Relaxed structures from a DFT study of one added water molecule (whole or as two hydroxyls) in amorphous In-Ga-Zn oxide (In:Ga:Zn = 4:1:1)

They can include metastable forms and reference structures, such as a clean host or a free molecule. Learned potentials proposed many of the starting structures, and made any amorphous part.

A periodic cell (Ga12H2In48O103Zn12), relaxed in r2SCAN:
177
Lattice="13.0452 0 0 0 13.0452 0 0 0 13.0452" pbc="T T T"
O 3.322 8.427 0.069
O 9.95 5.422 0.335
Ga 2.531 12.71 0.282
O 9.639 2.432 0.36
O 5.404 5.993 0.445
O 0.892 9.695 0.428
In 12.688 11.502 0.44
O 7.697 7.946 0.508
O 7.042 3.415 0.612
O 0.376 6.821 0.628
O 12.461 4.268 0.678
O 6.126 9.933 0.762
O 8.603 11.133 0.755
In 6.62 12.099 0.765
O 2.557 1.42 0.89
O 10.935 8.184 1.044
In 4.163 10.121 1.218
Zn 10.668 0.943 1.262
O 2.255 4.347 1.384
O 12.629 1.604 1.475
In 4.337 4.439 1.47
In 8.808 4.118 1.58
In 11.548 6.138 1.61
O 4.628 12.181 1.649
O 7.533 0.792 1.666
In 1.76 8.03 1.716
Zn 6.549 6.808 1.846
O 1.58 12.14 1.832
In 8.052 9.536 1.959
Ga 12.408 3.298 2.303
O 11.961 11.053 2.367
Ga 6.474 2.101 2.486
O 4.765 2.724 2.579
In 1.383 1.014 2.747
O 10.637 3.689 2.686
O 7.994 5.707 2.688
O 3.137 9.353 2.761
O 2.582 6.536 2.877
Zn 1.037 10.645 2.852
In 11.388 9.034 2.955
O 10.142 0.664 3.109
Ga 1.667 4.873 3.071
O 12.907 5.258 3.111
O 7.121 11.182 3.131
O 5.319 5.505 3.197
O 6.992 8.194 3.226
O 0.407 8.774 3.226
O 7.741 3.23 3.347
O 0.728 2.883 3.532
O 10.829 6.903 3.456
O 9.398 9.243 3.576
In 4.473 12.729 3.577
In 8.237 12.886 3.642
O 6.18 0.812 3.957
Ga 6.774 4.746 4.13
In 8.806 7.088 4.088
In 11.406 12.202 4.076
O 0.139 0.146 4.311
O 2.975 0.905 4.296
In 9.724 2.848 4.326
In 3.904 6.42 4.48
In 6.289 9.696 4.504
Zn 3.834 2.831 4.564
O 2.72 4.507 4.558
Ga 3.331 9.528 4.619
O 1.854 10.802 4.632
O 4.581 10.99 4.742
In 11.943 5.811 4.918
O 11.662 10.166 5.027
O 4.814 8.272 5.062
O 9.565 12.01 5.17
O 8.421 1.453 5.29
Zn 13.033 2.34 5.286
O 5.741 3.55 5.319
O 10.179 4.712 5.389
O 7.447 5.98 5.356
In 0.53 9.164 5.41
O 2.396 8.198 5.585
In 9.594 9.896 5.629
O 11.118 2.137 5.731
In 1.486 12.519 5.814
In 6.445 1.582 5.914
O 12.489 7.508 5.973
O 13.039 4.354 6.143
O 9.587 7.722 6.067
O 7.539 10.068 6.074
O 6.18 12.637 6.591
In 9.787 0.701 6.656
O 0.853 1.311 6.692
O 3.441 2.915 6.665
In 2.026 4.518 6.715
O 3.879 5.761 6.655
Zn 4.513 11.742 6.681
O 0.975 10.664 7.045
In 10.944 3.842 7.149
In 8.278 6.495 7.209
In 3.907 7.84 7.2
O 11.592 12.857 7.176
Ga 7.377 11.427 7.275
In 5.211 4.167 7.381
O 4.269 9.985 7.428
O 2.956 12.615 7.393
In 11.284 8.151 7.53
H 8.265 2.557 7.644
Zn 2.679 1.513 7.716
H 0.166 10.449 7.651
O 6.576 2.471 7.776
O 9.755 9.721 7.846
O 9.202 2.586 7.956
O 8.729 12.511 7.987
Ga 12.68 1.05 8.155
O 9.851 5.381 8.216
O 6.921 5.216 8.358
O 5.566 7.694 8.423
O 12.028 2.757 8.529
O 12.218 9.865 8.458
In 2.524 10.329 8.511
In 10.877 11.498 8.572
O 12.37 6.841 8.681
O 2.413 8.158 8.673
O 1.844 4.728 8.879
O 7.095 10.522 8.92
O 8.198 7.635 9.016
O 1.323 1.534 9.186
O 4.426 3.057 9.221
Zn 5.407 9.456 9.216
Ga 8.611 9.403 9.406
Ga 5.924 2.023 9.47
In 8.438 4.127 9.469
O 5.94 0.217 9.644
In 1.225 6.726 9.658
Ga 6.544 6.741 9.703
O 12.166 12.951 9.725
In 0.355 3.348 9.998
In 11.091 5.896 9.957
In 7.814 12.374 10.044
O 9.557 11.087 10.122
Zn 12.745 9.889 10.237
O 3.969 10.376 10.189
O 1.36 10.978 10.163
O 5.128 5.636 10.543
In 1.3 13.016 10.477
In 3.39 4.225 10.57
O 10.141 4.165 10.601
O 7.096 2.919 10.678
O 12.883 5.212 10.922
O 0.764 8.374 10.97
O 7.771 5.818 11.052
O 5.872 8.248 11.071
In 4.791 12.149 11.088
O 8.982 0.576 11.224
Zn 11.026 0.669 11.21
O 10.84 7.422 11.297
O 3.231 0.459 11.4
O 2.553 6.062 11.392
O 8.574 9.14 11.36
O 12.24 2.192 11.528
O 1.732 3.273 11.634
O 6.676 11.256 11.629
In 2.294 9.685 11.681
O 11.773 10.261 11.892
In 6.328 4.566 12.005
In 4.365 7.052 11.96
Ga 6.884 9.341 12.171
In 9.812 10.939 12.182
In 9.062 7.099 12.267
O 4.448 3.619 12.428
In 10.985 3.668 12.363
O 5.851 0.689 12.539
In 7.785 1.707 12.525
In 12.356 8.3 12.542
O 0.819 12.885 12.456
Zn 4.145 1.756 12.703
In 1.161 5.071 12.718
O 3.377 11.206 12.661
Zn 0.731 1.906 12.863
O 10.977 12.648 12.916

A periodic cell (Ga12H2In48O103Zn12), relaxed in HSE06:
177
Lattice="13.0452 0 0 0 13.0452 0 0 0 13.0452" pbc="T T T"
O 3.327 8.437 0.063
Ga 2.498 12.711 0.265
O 9.647 2.433 0.353
O 9.958 5.423 0.359
O 5.41 5.991 0.449
O 0.891 9.697 0.417
In 12.68 11.489 0.432
O 7.726 7.956 0.509
O 7.083 3.439 0.577
O 0.397 6.82 0.629
O 12.468 4.273 0.679
O 8.584 11.105 0.719
O 6.131 9.929 0.757
In 6.626 12.1 0.751
O 2.543 1.411 0.883
O 10.984 8.168 1.063
In 4.175 10.128 1.21
Zn 10.671 0.943 1.256
O 2.284 4.393 1.386
O 12.629 1.609 1.472
In 4.361 4.432 1.457
In 8.819 4.116 1.585
In 11.565 6.141 1.613
O 7.535 0.785 1.669
In 1.763 8.048 1.712
O 4.668 12.16 1.668
Zn 6.571 6.809 1.843
O 1.559 12.148 1.819
In 8.053 9.54 1.963
Ga 12.41 3.296 2.307
O 11.96 11.03 2.353
Ga 6.491 2.082 2.511
O 4.801 2.731 2.547
O 10.632 3.65 2.694
O 7.999 5.7 2.695
O 3.132 9.378 2.743
In 1.371 1.003 2.757
O 2.564 6.578 2.908
Zn 1.031 10.662 2.865
In 11.397 9.02 2.961
O 10.144 0.608 3.092
Ga 1.677 4.911 3.063
O 12.909 5.243 3.116
O 7.155 11.166 3.144
O 5.317 5.502 3.207
O 7.006 8.2 3.232
O 0.409 8.775 3.224
O 7.748 3.233 3.35
O 0.704 2.853 3.542
O 10.834 6.882 3.463
O 9.41 9.227 3.566
In 4.477 12.732 3.574
In 8.249 12.873 3.636
O 6.189 0.799 3.967
In 11.399 12.173 4.05
Ga 6.772 4.745 4.13
In 8.814 7.085 4.084
O 2.998 0.934 4.242
O 0.145 0.073 4.3
In 9.722 2.867 4.348
O 2.715 4.517 4.547
In 3.908 6.421 4.476
In 6.292 9.695 4.502
Zn 3.822 2.836 4.556
Ga 3.331 9.524 4.603
O 1.849 10.781 4.648
O 4.583 10.988 4.725
In 11.953 5.806 4.924
O 4.811 8.277 5.044
O 11.658 10.146 5.02
O 9.578 12.003 5.167
O 8.429 1.448 5.28
Zn 13.031 2.376 5.314
O 5.74 3.532 5.32
O 10.21 4.704 5.408
O 7.482 5.959 5.356
In 0.536 9.137 5.395
O 2.405 8.198 5.582
In 9.589 9.892 5.619
O 11.104 2.139 5.743
In 1.415 12.464 5.844
In 6.459 1.57 5.915
O 12.482 7.504 5.978
O 9.582 7.728 6.069
O 7.541 10.091 6.058
O 0.016 4.366 6.151
In 9.781 0.686 6.641
O 3.889 5.762 6.64
O 6.158 12.641 6.608
O 0.811 1.276 6.691
O 3.419 2.928 6.674
In 2.04 4.537 6.72
Zn 4.49 11.731 6.667
O 0.957 10.623 7.056
In 10.929 3.832 7.167
In 8.294 6.483 7.209
In 3.897 7.838 7.195
O 11.565 12.864 7.208
Ga 7.368 11.436 7.272
O 2.924 12.608 7.346
In 5.214 4.158 7.373
O 4.243 9.98 7.434
In 11.286 8.173 7.524
Zn 2.633 1.496 7.669
H 8.26 2.567 7.663
H 0.147 10.426 7.658
O 6.574 2.468 7.763
O 9.749 9.724 7.843
O 9.194 2.602 7.97
O 8.713 12.522 7.982
Ga 12.657 1.056 8.175
O 9.861 5.384 8.228
O 6.927 5.219 8.352
O 5.52 7.692 8.446
O 12.042 2.777 8.532
O 12.192 9.885 8.471
In 2.509 10.292 8.519
In 10.856 11.502 8.582
O 12.357 6.894 8.709
O 2.397 8.141 8.656
O 1.849 4.745 8.877
O 7.085 10.531 8.913
O 8.166 7.644 8.988
O 1.312 1.526 9.187
O 4.463 3.11 9.225
Zn 5.393 9.458 9.227
Ga 8.59 9.405 9.391
Ga 5.938 2.044 9.466
In 8.45 4.152 9.483
O 5.941 0.242 9.669
In 1.225 6.726 9.665
Ga 6.535 6.743 9.693
O 12.159 12.956 9.732
In 0.371 3.355 10.001
In 11.111 5.907 9.966
In 7.803 12.383 10.047
O 9.538 11.101 10.121
Zn 12.752 9.88 10.242
O 3.953 10.386 10.195
O 1.363 10.978 10.158
In 1.294 13.009 10.469
In 3.402 4.242 10.574
O 10.145 4.204 10.623
O 5.137 5.648 10.563
O 7.112 2.937 10.668
O 12.91 5.225 10.901
O 7.772 5.828 11.049
O 0.779 8.377 10.979
O 5.871 8.253 11.086
In 4.784 12.154 11.087
O 8.962 0.581 11.227
Zn 11.023 0.675 11.219
O 10.845 7.395 11.334
O 8.573 9.136 11.339
O 3.22 0.444 11.4
O 2.569 6.065 11.397
O 12.236 2.214 11.526
O 1.739 3.291 11.628
O 6.659 11.26 11.62
In 2.293 9.697 11.695
O 11.761 10.242 11.898
In 6.334 4.571 11.995
In 4.375 7.056 11.974
Ga 6.895 9.348 12.169
In 9.813 10.932 12.168
In 9.058 7.084 12.266
O 4.463 3.616 12.421
In 10.983 3.675 12.375
O 0.799 12.874 12.438
O 5.862 0.692 12.548
In 7.785 1.719 12.522
In 12.368 8.293 12.547
Zn 4.145 1.75 12.713
In 1.171 5.078 12.715
O 3.371 11.214 12.675
Zn 0.722 1.906 12.861
O 10.974 12.63 12.91

A periodic cell (Ga12In48O102Zn12), relaxed in r2SCAN:
174
Lattice="13.0452 0 0 0 13.0452 0 0 0 13.0452" pbc="T T T"
O 3.313 8.451 0.127
O 9.626 2.457 0.294
O 9.903 5.425 0.323
Ga 2.481 12.729 0.271
In 12.686 11.498 0.416
O 5.388 6.029 0.463
O 0.865 9.718 0.454
O 7.042 3.464 0.587
O 12.394 4.28 0.563
O 7.658 8.026 0.555
O 0.362 6.835 0.674
O 8.577 11.153 0.727
O 6.092 9.991 0.786
In 6.584 12.13 0.779
O 2.528 1.432 0.862
O 10.914 8.227 1.065
Zn 10.658 0.972 1.197
In 4.131 10.154 1.277
O 12.615 1.599 1.436
O 2.272 4.366 1.379
In 4.358 4.461 1.463
In 8.789 4.125 1.581
In 11.509 6.148 1.577
O 7.501 0.818 1.678
O 4.619 12.2 1.712
In 1.745 8.056 1.778
O 1.545 12.138 1.835
Zn 6.524 6.846 1.876
In 8.028 9.6 2
Ga 12.4 3.306 2.219
O 11.946 11.068 2.342
Ga 6.465 2.1 2.557
O 4.788 2.771 2.578
O 10.634 3.701 2.643
O 7.985 5.74 2.683
In 1.425 1.006 2.774
O 3.106 9.4 2.836
O 2.558 6.54 2.921
O 10.116 0.687 3.037
O 12.913 5.222 3.018
In 11.399 9.054 2.978
Zn 1.02 10.697 2.97
Ga 1.684 4.844 3.076
O 5.318 5.531 3.234
O 7.108 11.211 3.191
O 6.973 8.236 3.264
O 0.409 8.794 3.289
O 7.742 3.259 3.356
O 0.722 2.881 3.478
O 10.834 6.912 3.451
O 9.398 9.28 3.58
In 4.492 12.741 3.653
In 8.235 12.914 3.665
O 6.188 0.847 4.033
In 11.38 12.263 4.001
In 8.795 7.129 4.066
O 3.044 1.025 4.21
Ga 6.774 4.762 4.155
O 0.163 0.077 4.333
In 9.742 2.86 4.306
In 3.892 6.436 4.511
Zn 3.871 2.83 4.566
O 2.734 4.505 4.579
In 6.295 9.717 4.58
Ga 3.302 9.532 4.702
In 11.975 5.736 4.819
O 1.798 10.763 4.79
O 4.565 10.995 4.817
O 11.672 10.152 4.996
O 4.817 8.283 5.124
Zn 0.04 2.283 5.233
O 9.614 12.068 5.166
O 8.446 1.443 5.258
O 10.199 4.718 5.334
O 5.775 3.555 5.377
O 7.466 5.991 5.368
O 11.183 2.122 5.63
In 0.486 9.112 5.554
In 9.646 9.99 5.634
O 2.398 8.17 5.66
In 6.536 1.629 6.016
O 12.534 7.342 6.01
O 9.443 7.843 6.032
O 0.043 4.333 6.098
O 7.597 10.152 6.114
In 1.076 12.273 6.088
In 9.805 0.836 6.713
O 0.851 1.272 6.682
O 3.453 2.873 6.699
In 2.059 4.493 6.718
O 3.927 5.742 6.695
Zn 4.427 11.751 6.745
O 6.104 12.685 6.678
In 11.04 3.878 7.084
In 8.241 6.522 7.224
O 11.635 12.897 7.167
In 3.981 7.818 7.251
O 0.603 10.492 7.27
Ga 7.356 11.503 7.308
In 5.213 4.15 7.434
In 11.106 7.826 7.383
O 4.239 9.968 7.495
O 2.786 12.474 7.47
Zn 2.637 1.423 7.648
O 9.415 2.693 7.751
O 6.58 2.501 7.914
O 10.358 5.833 7.94
O 10.176 9.733 7.931
O 8.769 12.534 7.992
Ga 12.699 1.109 8.174
O 7.062 5.202 8.418
O 5.723 7.707 8.412
O 12.122 2.825 8.495
In 2.38 10.265 8.457
In 10.93 11.594 8.603
O 2.466 8.093 8.712
O 1.847 4.765 8.866
O 7.152 10.513 8.923
O 8.377 7.665 9.025
O 12.316 7.79 9.06
O 1.32 1.485 9.205
In 8.369 3.658 9.208
O 4.377 3.074 9.259
Zn 5.386 9.475 9.259
Ga 8.702 9.439 9.435
Ga 5.814 1.981 9.541
O 5.901 0.179 9.651
In 1.258 6.725 9.711
O 12.128 12.982 9.727
Ga 6.618 6.752 9.762
In 11.025 6.086 9.928
In 0.38 3.376 9.984
Zn 12.712 9.464 10.038
O 1.153 10.828 10.126
O 9.573 11.111 10.122
In 7.801 12.372 10.077
O 3.862 10.393 10.185
O 9.964 4.324 10.425
In 1.282 12.893 10.423
O 5.112 5.681 10.53
In 3.393 4.248 10.617
O 7.032 2.901 10.701
O 12.847 5.319 10.715
O 8.946 0.681 11.148
O 0.876 8.282 11.11
O 5.827 8.339 11.075
In 4.747 12.128 11.096
Zn 10.978 0.699 11.214
O 7.678 6.01 11.189
O 3.189 0.44 11.373
O 2.559 6.044 11.448
O 8.573 9.171 11.385
O 12.153 2.26 11.472
O 10.844 7.384 11.461
O 1.673 3.322 11.649
O 6.649 11.271 11.626
In 2.281 9.708 11.698
O 11.796 10.216 11.733
In 6.342 4.609 11.988
In 4.362 7.093 11.984
In 10.855 3.751 12.209
Ga 6.868 9.38 12.205
In 9.85 10.857 12.197
O 4.459 3.622 12.426
In 9.028 7.147 12.353
O 0.785 12.896 12.413
O 5.818 0.696 12.537
In 7.743 1.73 12.537
In 12.378 8.345 12.599
Zn 4.121 1.759 12.722
O 3.353 11.224 12.695
Zn 0.663 1.914 12.815
In 1.138 5.105 12.752
O 10.959 12.62 12.874

A periodic cell (Ga12H2In48O103Zn12), relaxed in r2SCAN:
177
Lattice="13.0452 0 0 0 13.0452 0 0 0 13.0452" pbc="T T T"
O 3.299 8.384 0.17
O 9.585 2.432 0.3
O 9.835 5.425 0.319
Ga 2.486 12.684 0.288
O 5.388 5.964 0.385
In 12.636 11.457 0.389
O 12.352 4.327 0.53
O 7.649 7.992 0.488
O 0.877 9.697 0.454
O 7.01 3.412 0.574
O 0.351 6.87 0.632
O 6.05 9.938 0.725
O 8.557 11.113 0.688
In 6.58 12.079 0.735
O 2.562 1.413 0.861
O 10.945 8.274 1.024
Zn 10.654 0.959 1.197
In 4.097 10.104 1.296
O 12.603 1.655 1.413
In 4.351 4.364 1.405
O 2.29 4.559 1.39
In 11.474 6.213 1.51
In 8.773 4.099 1.569
O 7.477 0.77 1.66
O 4.623 12.165 1.686
Zn 6.51 6.819 1.785
In 1.648 8.066 1.843
O 1.602 12.155 1.896
In 7.973 9.577 1.961
Ga 12.39 3.378 2.188
O 11.956 11.144 2.373
Ga 6.449 2.065 2.527
O 4.739 2.689 2.586
O 10.615 3.671 2.617
In 1.379 1.078 2.657
O 7.938 5.72 2.68
In 11.352 9.101 2.942
O 2.989 9.473 2.882
O 10.103 0.693 3.042
O 12.856 5.268 2.982
Zn 0.936 10.726 2.974
Ga 1.645 4.886 3.113
O 5.301 5.465 3.114
O 2.388 6.655 3.191
O 6.859 8.226 3.211
O 7.028 11.197 3.163
O 7.73 3.223 3.305
O 0.78 2.975 3.396
O 10.748 6.932 3.396
O 0.34 8.844 3.373
O 9.336 9.276 3.542
In 4.53 12.716 3.61
In 8.218 12.887 3.65
O 6.178 0.839 4.024
In 8.72 7.127 4.047
Ga 6.785 4.747 4.075
In 11.406 12.336 4.085
O 0.139 0.334 4.283
O 3.005 0.907 4.322
In 9.737 2.781 4.267
In 3.998 6.349 4.461
In 6.156 9.709 4.518
Zn 3.888 2.825 4.566
O 2.764 4.475 4.576
In 11.832 5.736 4.764
Ga 3.097 9.625 4.754
O 4.438 11.003 4.832
O 1.583 10.909 4.865
O 11.573 10.264 4.962
O 4.593 8.302 5.098
O 9.557 12.066 5.149
Zn 0.002 2.378 5.188
O 8.441 1.414 5.259
O 5.8 3.526 5.274
O 10.099 4.664 5.263
O 7.23 6.058 5.335
O 11.159 2.073 5.625
In 9.557 9.994 5.609
In 0.232 9.36 5.746
In 1.652 12.838 5.702
In 6.554 1.602 6.02
O 13 4.319 5.977
O 12.302 7.424 5.995
O 9.266 7.831 5.978
O 7.471 10.105 6.058
O 2.233 8.711 6.153
O 4.051 5.864 6.624
O 6.04 12.671 6.606
O 1.013 1.517 6.686
O 3.538 3.027 6.735
In 1.983 4.532 6.679
H 0.283 6.813 6.691
In 9.794 0.78 6.762
H 1.753 7.331 6.778
Zn 4.421 11.731 6.788
In 10.986 3.819 7.039
O 1.237 6.535 7.106
O 11.675 12.912 7.133
In 5.315 4.256 7.236
In 7.799 6.866 7.196
In 4.148 7.884 7.274
Ga 7.288 11.474 7.255
In 10.804 7.701 7.488
O 2.687 12.207 7.458
O 4.482 9.958 7.595
O 10.198 9.813 7.724
O 9.354 2.643 7.755
O 0.147 10.163 7.823
O 6.436 2.553 7.877
O 8.567 12.611 7.928
O 10.42 5.627 7.958
Ga 12.783 1.095 8.079
Zn 2.776 1.915 8.101
O 6.061 7.682 8.303
O 12.125 2.775 8.449
O 7.029 5.218 8.377
In 2.486 10.232 8.453
In 11.409 11.364 8.502
O 8.915 7.716 8.843
O 1.925 4.543 8.907
O 2.761 8.065 8.886
O 7.244 10.449 8.88
O 12.308 7.553 8.968
In 8.396 3.736 9.171
O 1.31 1.455 9.251
Zn 5.51 9.528 9.326
Ga 8.864 9.49 9.354
Ga 5.818 1.909 9.516
O 4.142 2.605 9.453
O 5.956 0.106 9.61
In 1.331 6.615 9.575
Zn 13.012 9.268 9.612
O 12.232 12.934 9.698
Ga 6.467 6.614 9.807
In 11.082 5.994 9.906
In 0.312 3.311 10.007
O 9.748 11.099 9.991
In 7.888 12.332 9.979
O 3.954 10.366 10.217
O 1.3 10.801 10.162
In 1.283 12.839 10.449
O 9.935 4.301 10.472
O 5.045 5.561 10.469
O 7.025 2.886 10.64
In 3.334 4.114 10.615
O 12.913 5.273 10.704
O 0.906 8.23 10.997
O 5.814 8.226 11.009
Zn 10.996 0.619 11.139
O 7.652 5.969 11.107
In 4.782 12.109 11.083
O 8.957 0.604 11.152
O 8.577 9.154 11.304
O 3.184 0.37 11.409
O 2.559 5.973 11.402
O 12.095 2.223 11.459
O 10.877 7.279 11.466
O 6.684 11.209 11.567
O 1.617 3.27 11.703
In 2.287 9.66 11.71
O 11.787 10.254 11.808
In 6.332 4.537 11.964
In 4.291 7.036 11.969
Ga 6.869 9.338 12.139
In 9.837 10.88 12.127
In 10.818 3.714 12.23
In 9.025 7.133 12.264
O 4.449 3.56 12.409
O 5.829 0.646 12.495
In 7.748 1.678 12.503
In 12.388 8.368 12.476
O 0.78 12.876 12.454
Zn 4.112 1.693 12.649
In 1.101 5.126 12.711
O 3.352 11.172 12.715
Zn 0.62 1.877 12.778
O 10.939 12.643 12.866

A periodic cell (Ga12H2In48O103Zn12), relaxed in HSE06:
177
Lattice="13.0452 0 0 0 13.0452 0 0 0 13.0452" pbc="T T T"
O 3.296 8.395 0.144
O 9.584 2.438 0.295
O 9.845 5.431 0.333
Ga 2.466 12.677 0.295
O 5.389 5.965 0.389
O 0.869 9.699 0.45
In 12.605 11.451 0.399
O 7.045 3.431 0.538
O 12.355 4.33 0.543
O 7.676 7.998 0.485
O 0.36 6.871 0.62
O 6.054 9.931 0.723
O 8.538 11.099 0.673
In 6.587 12.079 0.737
O 2.549 1.401 0.871
O 10.983 8.251 1.041
Zn 10.643 0.969 1.21
In 4.105 10.1 1.278
O 12.6 1.662 1.423
In 4.355 4.372 1.406
O 2.298 4.556 1.393
In 11.486 6.215 1.515
In 8.779 4.101 1.57
O 7.474 0.767 1.672
O 4.65 12.143 1.695
Zn 6.532 6.824 1.778
In 1.638 8.075 1.834
O 1.619 12.163 1.921
In 7.984 9.577 1.962
Ga 12.384 3.378 2.201
O 11.959 11.139 2.38
Ga 6.457 2.05 2.554
O 4.76 2.699 2.569
O 10.603 3.638 2.625
In 1.356 1.074 2.663
O 7.938 5.714 2.686
In 11.361 9.09 2.944
O 2.996 9.466 2.852
O 12.853 5.262 2.994
Zn 0.928 10.732 2.983
O 10.098 0.667 3.053
Ga 1.642 4.894 3.107
O 5.291 5.471 3.121
O 2.392 6.658 3.162
O 6.882 8.233 3.214
O 7.063 11.186 3.169
O 7.73 3.227 3.304
O 0.766 2.963 3.405
O 10.742 6.911 3.399
O 0.34 8.842 3.359
O 9.355 9.266 3.534
In 4.511 12.721 3.595
In 8.226 12.876 3.663
O 6.168 0.822 4.032
In 8.724 7.124 4.046
Ga 6.778 4.752 4.065
In 11.398 12.322 4.086
O 0.131 0.311 4.291
O 3.003 0.904 4.322
In 9.731 2.785 4.285
In 3.983 6.37 4.446
Zn 3.88 2.841 4.548
In 6.17 9.713 4.51
O 2.753 4.489 4.571
Ga 3.1 9.615 4.719
In 11.832 5.738 4.773
O 4.445 10.999 4.797
O 1.592 10.897 4.873
O 11.582 10.257 4.962
O 4.606 8.312 5.077
Zn 13.036 2.364 5.207
O 9.562 12.055 5.154
O 8.434 1.412 5.267
O 5.788 3.512 5.255
O 10.124 4.651 5.276
O 7.247 6.04 5.337
O 11.141 2.075 5.641
In 9.57 9.985 5.605
In 0.235 9.347 5.746
In 1.653 12.828 5.699
In 6.545 1.592 6.016
O 12.998 4.313 5.986
O 12.273 7.429 5.993
O 9.245 7.831 5.977
O 7.482 10.12 6.043
O 2.224 8.642 6.061
O 4.074 5.887 6.595
O 6.045 12.67 6.617
O 1.002 1.482 6.698
In 1.968 4.53 6.673
H 0.309 6.777 6.702
H 1.755 7.317 6.691
Zn 4.432 11.707 6.745
In 9.78 0.802 6.782
O 3.514 3.067 6.759
In 10.987 3.818 7.053
O 1.256 6.526 7.058
In 5.319 4.274 7.192
In 7.764 6.888 7.188
Ga 7.304 11.481 7.246
O 11.638 12.933 7.174
In 4.114 7.893 7.254
O 2.705 12.193 7.431
In 10.786 7.676 7.486
O 4.474 9.944 7.582
O 10.213 9.803 7.725
O 6.38 2.56 7.843
O 9.348 2.665 7.783
O 0.138 10.182 7.808
O 8.56 12.626 7.934
O 10.419 5.612 7.988
Ga 12.778 1.095 8.097
Zn 2.779 1.94 8.135
O 6.029 7.675 8.303
O 7.025 5.226 8.367
O 12.14 2.784 8.456
In 2.549 10.287 8.504
In 11.406 11.364 8.501
O 8.894 7.73 8.812
O 2.71 8.093 8.848
O 1.928 4.56 8.919
O 12.332 7.495 8.933
O 7.251 10.459 8.869
In 8.421 3.793 9.187
O 1.303 1.452 9.268
Zn 5.523 9.525 9.319
Ga 8.864 9.495 9.349
Ga 5.825 1.934 9.504
O 4.133 2.591 9.5
Zn 0.052 9.203 9.499
O 5.966 0.134 9.635
In 1.352 6.601 9.598
O 12.236 12.922 9.709
Ga 6.451 6.614 9.805
In 11.115 5.987 9.916
In 0.314 3.313 10.021
O 9.747 11.101 9.986
In 7.88 12.337 9.975
O 3.981 10.392 10.213
O 1.324 10.816 10.164
O 9.949 4.322 10.5
O 5.041 5.564 10.485
In 1.267 12.844 10.471
O 7.037 2.909 10.616
In 3.336 4.116 10.632
O 12.928 5.269 10.718
O 0.892 8.245 10.985
O 5.812 8.222 11.017
O 7.644 5.972 11.1
In 4.788 12.128 11.089
O 8.939 0.586 11.169
Zn 10.996 0.622 11.153
O 8.572 9.158 11.292
O 3.174 0.354 11.429
O 2.568 5.976 11.413
O 12.093 2.236 11.466
O 10.866 7.288 11.45
O 6.675 11.212 11.562
O 1.617 3.281 11.707
In 2.252 9.675 11.735
O 11.741 10.254 11.89
In 6.331 4.539 11.957
In 4.299 7.038 11.983
Ga 6.874 9.345 12.136
In 9.813 10.903 12.119
In 10.822 3.717 12.25
In 9.023 7.123 12.248
O 4.455 3.562 12.419
O 5.838 0.648 12.511
In 7.746 1.686 12.501
In 12.376 8.368 12.466
O 0.763 12.861 12.47
Zn 4.107 1.691 12.663
In 1.106 5.125 12.721
O 3.339 11.171 12.723
Zn 0.617 1.878 12.79
O 10.924 12.652 12.878
